Relaxed structures: TaS2

In TaS2, one Ta atom in 12 (site 1 of 2) was replaced by Al, Rh or Er. All runs used one cell of 36 atoms, in which the atoms and the lattice relaxed.

Al substituting for Ta (site 1 of 2) in TaS2 (P63/mmc), 1 in 12, relaxed in r2SCAN+D3(BJ):
{"group": "P-31m", "cell": {"a": 5.813, "c": 23.694}, "sites": [["Al", "1a", 0, 0, 0], ["S", "6k", 0, 0.3261, 0.0612], ["S", "6k", 0, 0.3332, 0.6853], ["S", "6k", 0, 0.3333, 0.4359], ["S", "6k", 0, 0.3336, 0.815], ["Ta", "1b", 0, 0, 0.5], ["Ta", "2c", "1/3", "2/3", 0], ["Ta", "2d", "1/3", "2/3", 0.5], ["Ta", "2e", 0, 0, 0.2498], ["Ta", "4h", "1/3", "2/3", 0.2499]]}

Al substituting for Ta (site 1 of 2) in TaS2 (P63/mmc), 1 in 12, relaxed in rVV10:
{"group": "P-31m", "cell": {"a": 5.89, "c": 23.806}, "sites": [["Al", "1a", 0, 0, 0], ["S", "6k", 0, 0.3261, 0.0617], ["S", "6k", 0, 0.3332, 0.6848], ["S", "6k", 0, 0.3333, 0.4353], ["S", "6k", 0, 0.3336, 0.8159], ["Ta", "1b", 0, 0, 0.5], ["Ta", "2c", "1/3", "2/3", 0], ["Ta", "2d", "1/3", "2/3", 0.5], ["Ta", "2e", 0, 0, 0.2496], ["Ta", "4h", "1/3", "2/3", 0.2497]]}

Al substituting for Ta (site 1 of 2) in TaS2 (P63/mmc), 1 in 12, relaxed in HSE06+D3(BJ):
{"group": "P-31m", "cell": {"a": 5.731, "c": 22.746}, "sites": [["Al", "1a", 0, 0, 0], ["S", "6k", 0, 0.3263, 0.9358], ["S", "6k", 0, 0.3332, 0.3178], ["S", "6k", 0, 0.3333, 0.5672], ["S", "6k", 0, 0.3337, 0.1827], ["Ta", "1b", 0, 0, 0.5], ["Ta", "2c", "1/3", "2/3", 0], ["Ta", "2d", "1/3", "2/3", 0.5], ["Ta", "2e", 0, 0, 0.2502], ["Ta", "4h", "1/3", "2/3", 0.2503]]}

Rh substituting for Ta (site 1 of 2) in TaS2 (P63/mmc), 1 in 12, relaxed in r2SCAN+D3(BJ):
36
Lattice="5.0274 -2.8917 -0.0049 0 -5.7834 -0.0102 -0.001 -0.0405 -23.7294" pbc="T T T"
Rh 5.012 -8.44 -23.726
Ta 3.409 -5.951 -23.737
Ta 1.59 -3.059 -23.731
S 1.618 -6.665 -22.334
S 3.38 -3.774 -22.328
S 5.013 -6.684 -22.111
S 3.343 -7.728 -19.345
S 1.667 -4.837 -19.34
S 5.019 -4.845 -19.338
Ta 3.336 -5.8 -17.8
Ta 1.674 -2.909 -17.795
Ta 5.019 -2.92 -17.798
S 3.347 -7.735 -16.265
S 1.663 -4.843 -16.26
S 5.019 -4.847 -16.26
S 5.018 -6.782 -13.39
S 3.342 -3.891 -13.385
S 1.667 -0.999 -13.38
Ta 3.343 -5.823 -11.866
Ta 1.666 -2.932 -11.861
Ta 5.018 -2.931 -11.86
S 1.667 -4.864 -10.341
S 5.018 -4.864 -10.341
S 3.342 -1.973 -10.336
S 5.016 -6.798 -7.471
S 3.344 -3.909 -7.466
S 1.66 -1.017 -7.461
Ta 3.334 -5.843 -5.932
Ta 1.67 -2.951 -5.927
Ta 5.015 -2.941 -5.922
S 5.015 -6.796 -4.391
S 3.341 -3.917 -4.387
S 1.662 -1.025 -4.382
S 3.316 -7.677 -1.536
S 1.684 -4.785 -1.53
S 5.014 -4.635 -1.354

Rh substituting for Ta (site 1 of 2) in TaS2 (P63/mmc), 1 in 12, relaxed in rVV10:
36
Lattice="5.0924 -2.9307 -0.0061 0 -5.8614 -0.0128 -0.0015 -0.0518 -23.8416" pbc="T T T"
Rh 5.077 -8.546 -23.845
S 1.645 -6.763 -22.425
S 3.418 -3.832 -22.418
S 5.078 -6.761 -22.196
S 3.383 -7.841 -19.46
S 1.691 -4.91 -19.454
S 5.083 -4.914 -19.451
Ta 5.083 -8.823 -17.9
Ta 3.384 -5.889 -17.89
Ta 1.69 -2.959 -17.883
S 1.686 -4.918 -16.326
S 5.083 -4.918 -16.326
S 3.388 -1.987 -16.319
S 5.083 -6.88 -13.472
S 3.386 -3.95 -13.466
S 1.688 -1.019 -13.459
Ta 3.386 -5.909 -11.924
Ta 1.688 -2.978 -11.918
Ta 5.083 -2.978 -11.918
S 1.688 -4.937 -10.376
S 5.083 -4.937 -10.376
S 3.385 -2.006 -10.37
S 5.08 -6.898 -7.522
S 3.385 -3.968 -7.516
S 1.682 -1.037 -7.509
Ta 3.38 -5.928 -5.959
Ta 1.688 -2.997 -5.953
Ta 5.08 -2.992 -5.947
S 5.08 -6.898 -4.395
S 3.382 -3.977 -4.389
S 1.685 -1.047 -4.383
S 3.352 -7.771 -1.573
S 1.713 -4.84 -1.567
S 5.079 -4.701 -1.367
Ta 3.45 -5.997 -0.011
Ta 1.617 -3.066 -0.005

Rh substituting for Ta (site 1 of 2) in TaS2 (P63/mmc), 1 in 12, relaxed in HSE06+D3(BJ):
36
Lattice="4.9556 -2.8521 -0.0033 -0.0002 -5.7046 -0.0071 -0.0013 -0.0289 -22.7905" pbc="T T T"
Rh 4.94 -8.324 -22.785
Ta 3.345 -5.843 -22.793
Ta 1.58 -2.991 -22.79
S 1.583 -6.562 -21.381
S 3.342 -3.709 -21.378
S 4.94 -6.574 -21.181
S 3.312 -7.614 -18.64
S 1.627 -4.761 -18.637
S 4.947 -4.802 -18.634
Ta 3.25 -5.699 -17.092
Ta 4.947 -2.925 -17.094
Ta 1.689 -2.847 -17.089
S 3.318 -7.617 -15.556
S 1.62 -4.765 -15.552
S 4.947 -4.8 -15.552
S 4.948 -6.689 -12.926
S 3.295 -3.835 -12.923
S 1.645 -0.982 -12.92
Ta 3.299 -5.741 -11.393
Ta 1.64 -2.888 -11.389
Ta 4.948 -2.888 -11.389
S 1.645 -4.795 -9.86
S 4.947 -4.793 -9.859
S 3.294 -1.942 -9.856
S 4.943 -6.679 -7.234
S 3.315 -3.862 -7.231
S 1.615 -1.009 -7.227
Ta 4.942 -8.552 -5.692
Ta 3.244 -5.781 -5.694
Ta 1.685 -2.929 -5.691
S 4.942 -6.674 -4.149
S 3.309 -3.868 -4.147
S 1.62 -1.016 -4.144
S 3.268 -7.561 -1.536
S 1.66 -4.708 -1.533
S 4.942 -4.556 -1.36
